Relaxed structures from a DFT study of Ti on Co's site at the basal ⟨a⟩ edge dislocation in Co (P63/mmc)

They can include metastable forms and reference structures, such as a clean host or a free molecule. Learned potentials proposed many of the starting structures, and made any amorphous part.

The defect in the dipole's cell (Co743Ti, net moment 1230.5 μB), relaxed in RPBE with the first 506 atoms held:
744
Lattice="39.1538 0 0 0.0682 24.4975 2.1788 0 0 8.7151" pbc="T T T"
Co 9.427 5.296 0.511
Co 12.111 5.293 0.528
Co 4.012 5.225 0.642
Co 6.728 5.303 0.561
Co 14.832 5.261 0.603
Co 38.115 0.956 0.746
Co 1.569 1.085 0.725
Co 17.309 1.12 0.718
Co 4.181 1.202 0.7
Co 14.694 1.227 0.691
Co 6.795 1.272 0.68
Co 9.428 1.291 0.673
Co 12.07 1.279 0.676
Co 25.227 4.828 0.71
Co 27.77 4.785 0.712
Co 30.311 4.782 0.713
Co 32.853 4.818 0.712
Co 22.678 4.904 0.705
Co 35.397 4.888 0.71
Co 20.113 5.01 0.694
Co 37.952 4.985 0.704
Co 1.378 5.101 0.686
Co 17.511 5.135 0.667
Co 5.88 9.446 0.857
Co 10.704 9.447 0.927
Co 8.297 9.457 0.914
Co 13.114 9.45 0.887
Co 8.098 3.301 1.234
Co 10.758 3.294 1.22
Co 2.815 3.167 1.345
Co 16.056 3.208 1.316
Co 5.452 3.277 1.287
Co 13.414 3.287 1.257
Co 34.178 2.823 1.438
Co 21.295 2.939 1.408
Co 36.756 2.914 1.421
Co 0.197 3.033 1.391
Co 18.688 3.068 1.37
Co 26.546 6.84 1.409
Co 29.05 6.818 1.407
Co 31.555 6.834 1.409
Co 24.046 6.899 1.417
Co 34.058 6.886 1.416
Co 21.556 6.989 1.432
Co 36.555 6.968 1.428
Co 39.034 7.077 1.449
Co 33.972 10.98 1.388
Co 21.711 11.099 1.433
Co 36.426 11.074 1.426
Co 19.091 7.109 1.463
Co 2.326 7.209 1.496
Co 16.668 7.256 1.538
Co 19.27 11.233 1.478
Co 38.873 11.199 1.466
Co 2.159 11.333 1.507
Co 16.831 11.371 1.524
Co 38.774 15.333 1.453
Co 2.073 15.455 1.482
Co 4.541 15.55 1.504
Co 16.923 15.485 1.489
Co 7.018 15.61 1.521
Co 9.498 15.634 1.53
Co 11.977 15.621 1.527
Co 14.454 15.571 1.511
Co 4.726 7.351 1.606
Co 4.603 11.448 1.552
Co 7.053 11.51 1.598
Co 9.497 11.519 1.625
Co 11.937 11.513 1.614
Co 14.385 11.471 1.573
Co 7.105 7.394 1.748
Co 14.284 7.38 1.679
Co 9.499 7.357 1.81
Co 11.901 7.366 1.789
Co 8.084 5.301 2.708
Co 10.768 5.293 2.689
Co 13.466 5.29 2.739
Co 2.685 5.163 2.847
Co 16.184 5.202 2.819
Co 5.364 5.279 2.782
Co 24.104 8.946 2.848
Co 26.58 8.887 2.831
Co 29.059 8.865 2.824
Co 31.539 8.88 2.83
Co 34.017 8.931 2.846
Co 36.408 13.135 2.837
Co 36.815 0.895 2.934
Co 0.264 1.021 2.915
Co 2.875 1.147 2.892
Co 18.617 1.054 2.909
Co 5.487 1.244 2.867
Co 16.001 1.18 2.883
Co 8.109 1.286 2.854
Co 10.75 1.288 2.852
Co 13.384 1.26 2.861
Co 26.499 4.802 2.89
Co 29.041 4.779 2.891
Co 31.582 4.795 2.891
Co 34.124 4.849 2.89
Co 23.953 4.862 2.887
Co 36.673 4.933 2.886
Co 0.084 5.042 2.875
Co 21.398 4.954 2.88
Co 18.818 5.07 2.862
Co 21.639 9.041 2.872
Co 36.488 9.019 2.867
Co 38.945 9.135 2.894
Co 19.189 9.169 2.905
Co 2.234 9.27 2.934
Co 19.297 13.301 2.887
Co 38.848 13.268 2.879
Co 2.138 13.397 2.919
Co 16.854 13.429 2.932
Co 38.682 17.392 2.898
Co 2 17.507 2.923
Co 17 17.535 2.927
Co 4.494 17.596 2.936
Co 14.507 17.618 2.94
Co 6.996 17.656 2.944
Co 9.501 17.681 2.947
Co 12.005 17.668 2.946
Co 1.774 21.559 2.94
Co 17.234 21.588 2.938
Co 4.356 21.657 2.92
Co 6.929 21.723 2.91
Co 12.077 21.736 2.91
Co 14.652 21.68 2.919
Co 9.502 21.751 2.907
Co 16.754 9.315 2.956
Co 4.665 9.403 2.997
Co 14.325 9.43 3.032
Co 4.591 13.5 2.958
Co 14.402 13.522 2.971
Co 7.047 13.562 2.987
Co 9.499 13.581 2.998
Co 11.949 13.57 2.994
Co 38.328 21.434 2.974
Co 9.501 9.449 3.107
Co 7.091 9.462 3.068
Co 11.908 9.45 3.091
Co 6.774 3.299 3.437
Co 9.428 3.297 3.399
Co 12.088 3.293 3.412
Co 1.503 3.099 3.549
Co 17.375 3.14 3.523
Co 4.133 3.23 3.496
Co 14.736 3.26 3.465
Co 35.466 2.864 3.609
Co 19.995 3.001 3.57
Co 38.051 2.971 3.586
Co 27.798 6.824 3.586
Co 30.302 6.821 3.586
Co 22.799 6.94 3.602
Co 25.295 6.865 3.591
Co 32.807 6.855 3.591
Co 35.308 6.923 3.6
Co 20.319 7.046 3.622
Co 37.798 7.02 3.615
Co 1.109 7.141 3.646
Co 35.2 11.022 3.585
Co 37.65 11.134 3.625
Co 20.49 11.164 3.634
Co 37.553 15.265 3.612
Co 0.845 15.397 3.647
Co 3.142 19.59 3.646
Co 15.861 19.616 3.647
Co 5.689 19.667 3.643
Co 8.231 19.712 3.642
Co 10.772 19.718 3.642
Co 13.314 19.685 3.644
Co 36.955 23.383 3.635
Co 0.411 23.512 3.613
Co 18.601 23.545 3.607
Co 3.012 23.633 3.595
Co 5.606 23.722 3.579
Co 13.402 23.739 3.573
Co 15.998 23.662 3.589
Co 8.2 23.768 3.565
Co 10.802 23.773 3.561
Co 17.873 7.18 3.671
Co 3.531 7.281 3.721
Co 0.939 11.266 3.665
Co 18.051 11.304 3.68
Co 3.38 11.396 3.708
Co 15.61 11.429 3.727
Co 18.152 15.428 3.654
Co 3.305 15.506 3.672
Co 15.69 15.533 3.68
Co 5.779 15.585 3.692
Co 8.258 15.627 3.706
Co 10.738 15.632 3.709
Co 13.216 15.601 3.699
Co 0.583 19.487 3.654
Co 15.473 7.331 3.782
Co 5.828 11.487 3.755
Co 8.277 11.519 3.794
Co 10.717 11.517 3.803
Co 13.16 11.499 3.775
Co 5.916 7.396 3.861
Co 13.095 7.382 3.925
Co 8.299 7.373 3.97
Co 10.701 7.354 3.988
Co 6.728 5.302 4.919
Co 9.427 5.296 4.868
Co 12.111 5.294 4.886
Co 14.694 1.227 5.049
Co 6.795 1.272 5.037
Co 9.428 1.291 5.031
Co 12.07 1.279 5.034
Co 1.378 5.101 5.043
Co 17.511 5.135 5.024
Co 4.011 5.226 4.999
Co 14.831 5.261 4.96
Co 25.342 8.911 5.017
Co 27.82 8.871 5.004
Co 30.299 8.868 5.004
Co 32.779 8.901 5.016
Co 22.87 8.989 5.038
Co 35.254 8.971 5.035
Co 37.628 13.2 5.037
Co 38.115 0.956 5.104
Co 1.569 1.085 5.083
Co 17.309 1.12 5.075
Co 4.181 1.202 5.058
Co 25.227 4.828 5.067
Co 27.77 4.785 5.07
Co 30.311 4.782 5.07
Co 32.853 4.818 5.07
Co 22.678 4.904 5.063
Co 35.397 4.888 5.068
Co 20.113 5.01 5.052
Co 37.952 4.985 5.061
Co 20.412 9.102 5.065
Co 37.719 9.074 5.058
Co 1.014 9.201 5.09
Co 17.97 9.241 5.106
Co 3.45 9.34 5.14
Co 0.915 13.334 5.078
Co 18.077 13.368 5.088
Co 3.363 13.453 5.117
Co 15.628 13.481 5.131
Co 0.76 17.452 5.092
Co 3.245 17.555 5.109
Co 5.744 17.63 5.119
Co 13.257 17.647 5.123
Co 15.755 17.58 5.113
Co 8.248 17.673 5.125
Co 10.753 17.679 5.126
Co 0.477 21.499 5.134
Co 3.067 21.612 5.108
Co 15.941 21.639 5.106
Co 5.642 21.695 5.093
Co 8.215 21.742 5.087
Co 10.789 21.749 5.087
Co 13.364 21.713 5.092
Co 5.88 9.446 5.214
Co 15.539 9.382 5.171
Co 13.114 9.45 5.245
Co 5.819 13.536 5.153
Co 8.274 13.576 5.174
Co 10.724 13.579 5.176
Co 13.175 13.552 5.164
Co 10.704 9.447 5.285
Co 8.297 9.457 5.272
Co 5.452 3.278 5.645
Co 8.099 3.301 5.591
Co 10.759 3.294 5.577
Co 13.414 3.287 5.615
Co 0.197 3.033 5.748
Co 18.688 3.068 5.727
Co 2.815 3.167 5.703
Co 16.056 3.208 5.674
Co 33.972 10.98 5.746
Co 6.902 23.75 5.75
Co 9.5 23.775 5.739
Co 12.103 23.761 5.744
Co 34.178 2.823 5.795
Co 21.295 2.939 5.766
Co 36.756 2.914 5.778
Co 26.546 6.84 5.767
Co 29.05 6.818 5.765
Co 31.555 6.834 5.767
Co 24.046 6.899 5.774
Co 34.058 6.886 5.774
Co 21.556 6.989 5.789
Co 36.555 6.968 5.786
Co 19.091 7.109 5.82
Co 39.034 7.077 5.806
Co 21.711 11.099 5.791
Co 36.426 11.074 5.784
Co 19.27 11.233 5.835
Co 38.873 11.199 5.823
Co 38.774 15.333 5.81
Co 2.073 15.455 5.839
Co 16.923 15.485 5.847
Co 38.447 19.429 5.842
Co 1.865 19.542 5.828
Co 4.416 19.633 5.823
Co 17.138 19.57 5.829
Co 6.96 19.694 5.821
Co 9.501 19.72 5.82
Co 12.043 19.706 5.822
Co 14.587 19.655 5.824
Co 38.261 23.447 5.803
Co 1.712 23.575 5.783
Co 17.298 23.608 5.777
Co 4.309 23.683 5.766
Co 14.7 23.706 5.76
Co 2.326 7.209 5.854
Co 16.668 7.256 5.895
Co 2.159 11.333 5.865
Co 4.603 11.448 5.91
Co 16.831 11.371 5.882
Co 14.385 11.471 5.93
Co 4.541 15.55 5.861
Co 7.018 15.61 5.879
Co 9.498 15.634 5.888
Co 11.977 15.621 5.884
Co 14.454 15.571 5.869
Co 4.726 7.352 5.964
Co 14.284 7.38 6.036
Co 7.053 11.51 5.956
Co 9.497 11.519 5.982
Co 11.937 11.513 5.972
Co 7.105 7.393 6.106
Co 11.901 7.366 6.147
Co 9.498 7.357 6.167
Co 10.768 5.293 7.047
Co 5.364 5.28 7.14
Co 8.084 5.301 7.065
Co 13.467 5.29 7.097
Co 2.875 1.147 7.249
Co 5.487 1.244 7.225
Co 16.001 1.18 7.24
Co 8.109 1.286 7.211
Co 10.75 1.288 7.21
Co 13.385 1.26 7.218
Co 26.499 4.802 7.247
Co 29.041 4.779 7.249
Co 31.582 4.795 7.249
Co 34.124 4.849 7.248
Co 23.953 4.862 7.244
Co 36.673 4.933 7.244
Co 0.084 5.042 7.233
Co 21.398 4.954 7.237
Co 18.818 5.07 7.22
Co 2.685 5.163 7.205
Co 16.184 5.202 7.176
Co 24.104 8.946 7.205
Co 26.58 8.887 7.188
Co 29.059 8.865 7.181
Co 31.539 8.88 7.188
Co 34.017 8.931 7.204
Co 21.639 9.041 7.229
Co 36.488 9.019 7.225
Co 36.408 13.135 7.194
Co 19.297 13.3 7.245
Co 38.848 13.268 7.237
Co 36.815 0.895 7.292
Co 0.264 1.021 7.273
Co 18.617 1.054 7.266
Co 38.945 9.135 7.252
Co 19.189 9.169 7.262
Co 2.234 9.27 7.291
Co 16.754 9.314 7.314
Co 2.138 13.397 7.276
Co 16.854 13.429 7.289
Co 4.591 13.5 7.315
Co 14.402 13.522 7.328
Co 7.047 13.562 7.345
Co 38.682 17.392 7.256
Co 2 17.507 7.28
Co 17.001 17.535 7.285
Co 4.494 17.596 7.293
Co 14.507 17.618 7.297
Co 6.996 17.656 7.302
Co 9.501 17.681 7.305
Co 12.005 17.668 7.304
Co 38.328 21.434 7.332
Co 1.774 21.558 7.298
Co 17.234 21.588 7.296
Co 4.356 21.658 7.278
Co 6.929 21.723 7.268
Co 12.077 21.736 7.267
Co 14.652 21.68 7.276
Co 9.502 21.751 7.265
Co 4.665 9.403 7.354
Co 14.325 9.43 7.389
Co 7.091 9.461 7.426
Co 11.908 9.45 7.449
Co 9.499 13.581 7.356
Co 11.949 13.57 7.351
Co 9.501 9.449 7.464
Co 6.773 3.299 7.794
Co 9.428 3.296 7.756
Co 12.088 3.293 7.769
Co 14.736 3.26 7.823
Co 19.995 3.001 7.927
Co 38.051 2.971 7.944
Co 1.503 3.099 7.906
Co 17.375 3.14 7.881
Co 4.133 3.23 7.853
Co 27.798 6.824 7.944
Co 30.302 6.821 7.944
Co 25.295 6.865 7.948
Co 32.807 6.855 7.948
Co 35.2 11.022 7.943
Co 5.605 23.722 7.937
Co 13.402 23.739 7.93
Co 15.998 23.662 7.947
Co 8.2 23.768 7.922
Co 10.802 23.773 7.919
Co 35.466 2.864 7.967
Co 22.799 6.94 7.959
Co 35.308 6.923 7.958
Co 20.319 7.046 7.98
Co 37.798 7.02 7.973
Co 1.109 7.141 8.003
Co 17.873 7.18 8.028
Co 37.65 11.134 7.982
Co 20.49 11.164 7.992
Co 0.939 11.266 8.022
Co 18.051 11.304 8.037
Co 37.553 15.265 7.969
Co 0.845 15.397 8.005
Co 18.152 15.428 8.011
Co 3.305 15.506 8.03
Co 15.69 15.532 8.037
Co 5.779 15.585 8.049
Co 0.583 19.487 8.012
Co 3.142 19.59 8.003
Co 15.861 19.616 8.005
Co 5.689 19.667 8
Co 8.231 19.712 7.999
Co 10.772 19.718 8
Co 13.314 19.685 8.001
Co 36.955 23.383 7.993
Co 0.411 23.512 7.971
Co 18.601 23.545 7.965
Co 3.012 23.633 7.953
Co 3.531 7.281 8.078
Co 15.473 7.33 8.139
Co 3.38 11.396 8.066
Co 15.61 11.429 8.085
Co 5.828 11.487 8.112
Co 13.16 11.5 8.132
Co 8.258 15.627 8.063
Co 10.738 15.632 8.067
Co 13.216 15.601 8.056
Co 5.916 7.397 8.218
Co 8.276 11.519 8.152
Co 10.717 11.517 8.16
Co 8.298 7.372 8.327
Co 10.701 7.354 8.346
Co 13.095 7.382 8.282
Co 25.342 8.911 9.374
Co 27.82 8.871 9.362
Co 30.299 8.868 9.361
Co 32.779 8.901 9.373
Co 22.87 8.989 9.395
Co 35.254 8.971 9.392
Co 20.412 9.102 9.423
Co 37.719 9.074 9.416
Co 1.014 9.201 9.448
Co 37.628 13.2 9.395
Co 0.915 13.334 9.435
Co 18.077 13.368 9.446
Co 0.76 17.452 9.449
Co 5.642 21.695 9.45
Co 8.215 21.742 9.444
Co 10.789 21.749 9.444
Co 13.364 21.713 9.449
Co 17.97 9.241 9.464
Co 3.45 9.34 9.498
Co 15.539 9.382 9.529
Co 3.363 13.453 9.475
Co 5.819 13.536 9.511
Co 15.628 13.481 9.489
Co 8.274 13.576 9.531
Co 10.724 13.579 9.534
Co 13.175 13.551 9.521
Co 3.245 17.555 9.466
Co 5.744 17.63 9.477
Co 13.257 17.647 9.48
Co 15.755 17.58 9.471
Co 8.248 17.673 9.482
Co 10.753 17.679 9.484
Co 0.477 21.499 9.492
Co 3.066 21.612 9.465
Co 15.941 21.639 9.463
Co 1.712 23.575 10.14
Co 17.298 23.608 10.134
Co 4.309 23.683 10.124
Co 6.902 23.75 10.108
Co 14.7 23.706 10.117
Co 9.5 23.776 10.097
Co 12.103 23.761 10.102
Co 38.447 19.429 10.2
Co 1.865 19.542 10.185
Co 4.416 19.632 10.18
Co 17.138 19.57 10.187
Co 6.96 19.694 10.178
Co 9.501 19.72 10.178
Co 12.043 19.706 10.179
Co 14.587 19.655 10.181
Co 38.261 23.447 10.16
Co 19.922 0.989 0.74
Co 27.722 0.721 0.786
Co 30.325 0.728 0.792
Co 25.126 0.778 0.776
Co 32.922 0.762 0.779
Co 35.516 0.842 0.763
Co 22.528 0.865 0.758
Co 33.906 15.071 1.344
Co 29.029 2.746 1.447
Co 23.881 2.84 1.43
Co 26.458 2.772 1.442
Co 31.604 2.766 1.444
Co 26.614 10.932 1.366
Co 29.066 10.912 1.358
Co 31.518 10.927 1.365
Co 24.16 10.995 1.394
Co 24.253 15.099 1.352
Co 21.82 15.227 1.419
Co 36.335 15.196 1.41
Co 19.379 15.365 1.459
Co 26.679 17.047 2.624
Co 29.096 17.098 2.567
Co 31.482 17.108 2.596
Co 29.072 12.966 2.734
Co 31.515 12.977 2.749
Co 24.311 17.148 2.742
Co 33.858 17.117 2.721
Co 24.177 13.045 2.796
Co 26.629 12.977 2.756
Co 33.964 13.029 2.793
Co 21.736 13.164 2.845
Co 36.247 17.256 2.841
Co 23.826 0.814 2.943
Co 34.22 0.797 2.949
Co 21.225 0.925 2.927
Co 21.916 17.286 2.853
Co 19.476 17.422 2.903
Co 26.425 0.742 2.962
Co 29.022 0.717 2.971
Co 31.626 0.738 2.963
Co 22.447 21.331 3.006
Co 35.707 21.301 3.018
Co 19.826 21.467 2.963
Co 25.114 21.201 3.062
Co 27.747 21.212 3.147
Co 30.396 21.184 3.118
Co 33.068 21.207 3.074
Co 27.877 15.026 3.445
Co 30.283 15.031 3.441
Co 27.841 10.918 3.539
Co 30.292 10.915 3.539
Co 25.456 15.035 3.497
Co 32.694 15.039 3.489
Co 30.317 2.749 3.624
Co 25.17 2.8 3.615
Co 27.744 2.755 3.625
Co 32.89 2.79 3.62
Co 22.59 2.885 3.598
Co 32.745 10.948 3.554
Co 22.934 11.043 3.593
Co 25.386 10.957 3.558
Co 35.122 15.127 3.56
Co 23.033 15.157 3.569
Co 20.6 15.297 3.62
Co 23.824 23.29 3.648
Co 21.208 23.415 3.625
Co 34.504 19.245 3.728
Co 23.625 19.272 3.718
Co 20.994 19.399 3.671
Co 37.151 19.368 3.677
Co 18.415 19.516 3.654
Co 26.438 23.226 3.672
Co 29.091 23.207 3.677
Co 31.727 23.213 3.672
Co 34.345 23.276 3.658
Co 26.333 19.169 3.845
Co 31.792 19.191 3.812
Co 29.123 19.185 3.883
Co 27.884 17.136 4.731
Co 30.29 17.116 4.74
Co 25.494 17.078 4.847
Co 32.67 17.097 4.83
Co 27.851 12.968 4.92
Co 30.292 12.971 4.917
Co 32.738 12.997 4.949
Co 25.404 13.004 4.956
Co 22.957 13.099 5
Co 35.187 13.076 4.994
Co 20.518 13.232 5.045
Co 23.119 17.216 4.988
Co 35.048 17.184 4.969
Co 27.723 0.726 5.146
Co 30.326 0.724 5.148
Co 25.123 0.775 5.131
Co 32.925 0.764 5.134
Co 35.517 0.842 5.12
Co 22.525 0.868 5.113
Co 19.921 0.99 5.097
Co 37.459 17.325 5.055
Co 20.701 17.357 5.063
Co 18.242 17.48 5.096
Co 18.525 21.531 5.127
Co 34.392 21.246 5.223
Co 23.761 21.271 5.206
Co 21.129 21.402 5.16
Co 37.022 21.369 5.173
Co 26.414 21.188 5.295
Co 29.082 21.194 5.327
Co 31.748 21.198 5.275
Co 26.671 15.031 5.64
Co 29.078 15.038 5.609
Co 31.485 15.031 5.641
Co 26.614 10.932 5.724
Co 29.066 10.913 5.716
Co 31.518 10.928 5.723
Co 24.245 15.087 5.716
Co 33.907 15.072 5.703
Co 29.031 2.746 5.804
Co 23.881 2.84 5.787
Co 26.456 2.771 5.8
Co 31.604 2.767 5.802
Co 24.16 10.996 5.753
Co 21.818 15.226 5.777
Co 36.336 15.195 5.768
Co 19.378 15.364 5.818
Co 19.698 19.46 5.839
Co 33.039 23.242 5.845
Co 25.129 23.256 5.836
Co 35.651 23.326 5.825
Co 22.514 23.353 5.815
Co 19.902 23.482 5.794
Co 24.955 19.211 5.919
Co 33.154 19.206 5.947
Co 22.295 19.339 5.867
Co 35.84 19.307 5.876
Co 27.761 23.198 5.853
Co 30.412 23.209 5.853
Co 27.735 19.199 6.005
Co 30.455 19.192 6.002
Co 26.699 17.109 6.947
Co 29.082 17.131 6.897
Co 31.475 17.106 6.955
Co 26.625 12.981 7.113
Co 29.075 12.97 7.091
Co 31.514 12.98 7.109
Co 24.319 17.14 7.101
Co 33.854 17.122 7.079
Co 24.179 13.048 7.159
Co 33.964 13.029 7.15
Co 21.737 13.163 7.202
Co 21.92 17.289 7.211
Co 36.246 17.256 7.199
Co 26.423 0.74 7.317
Co 29.023 0.714 7.327
Co 31.628 0.743 7.32
Co 23.824 0.82 7.301
Co 34.221 0.799 7.306
Co 21.225 0.927 7.285
Co 19.478 17.422 7.261
Co 19.825 21.468 7.32
Co 25.061 21.228 7.412
Co 33.076 21.214 7.428
Co 22.438 21.337 7.361
Co 35.709 21.303 7.375
Co 27.746 21.169 7.526
Co 30.437 21.198 7.473
Co 27.875 15.016 7.788
Co 30.28 15.045 7.802
Co 32.694 15.039 7.846
Co 27.841 10.918 7.895
Co 30.292 10.915 7.896
Co 32.745 10.948 7.911
Co 25.387 10.958 7.915
Co 25.462 15.059 7.857
Co 35.121 15.128 7.917
Co 23.033 15.155 7.927
Co 30.316 2.749 7.982
Co 25.17 2.8 7.973
Co 27.744 2.752 7.981
Co 32.891 2.791 7.979
Co 22.589 2.886 7.957
Co 22.934 11.043 7.95
Co 20.6 15.297 7.978
Co 20.993 19.4 8.029
Co 37.151 19.368 8.034
Co 18.415 19.516 8.012
Co 26.442 23.225 8.016
Co 29.087 23.201 8.025
Co 31.729 23.222 8.031
Co 23.819 23.302 8.007
Co 34.346 23.279 8.016
Co 21.207 23.417 7.983
Co 26.278 19.199 8.081
Co 29.151 19.196 8.143
Co 34.505 19.249 8.086
Co 23.617 19.273 8.068
Co 31.803 19.196 8.157
Co 27.891 17.06 9.079
Co 30.27 17.153 9.107
Co 25.523 17.137 9.21
Co 32.662 17.092 9.185
Co 25.402 13.007 9.312
Co 27.852 12.966 9.278
Co 30.293 12.971 9.273
Co 32.738 12.998 9.307
Co 23.126 17.212 9.342
Co 35.043 17.186 9.326
Co 22.957 13.102 9.359
Co 35.187 13.076 9.352
Co 20.519 13.232 9.403
Co 37.458 17.325 9.412
Co 20.705 17.357 9.419
Co 18.243 17.48 9.453
Co 21.129 21.402 9.519
Co 37.022 21.369 9.53
Co 18.526 21.531 9.485
Co 26.359 21.241 9.607
Co 29.13 21.23 9.649
Co 31.759 21.203 9.633
Co 34.392 21.246 9.582
Co 23.75 21.277 9.566
Co 26.671 15.022 9.996
Co 29.078 15.032 9.97
Co 31.482 15.036 9.995
Co 22.294 19.336 10.224
Co 35.842 19.306 10.233
Co 19.697 19.459 10.197
Co 27.76 23.185 10.212
Co 30.42 23.219 10.218
Co 33.042 23.246 10.205
Co 25.119 23.266 10.203
Co 35.651 23.326 10.183
Co 22.511 23.357 10.174
Co 19.902 23.482 10.152
Co 24.915 19.222 10.283
Ti 27.71 19.207 10.331
Co 33.152 19.202 10.305
Co 30.508 19.2 10.367
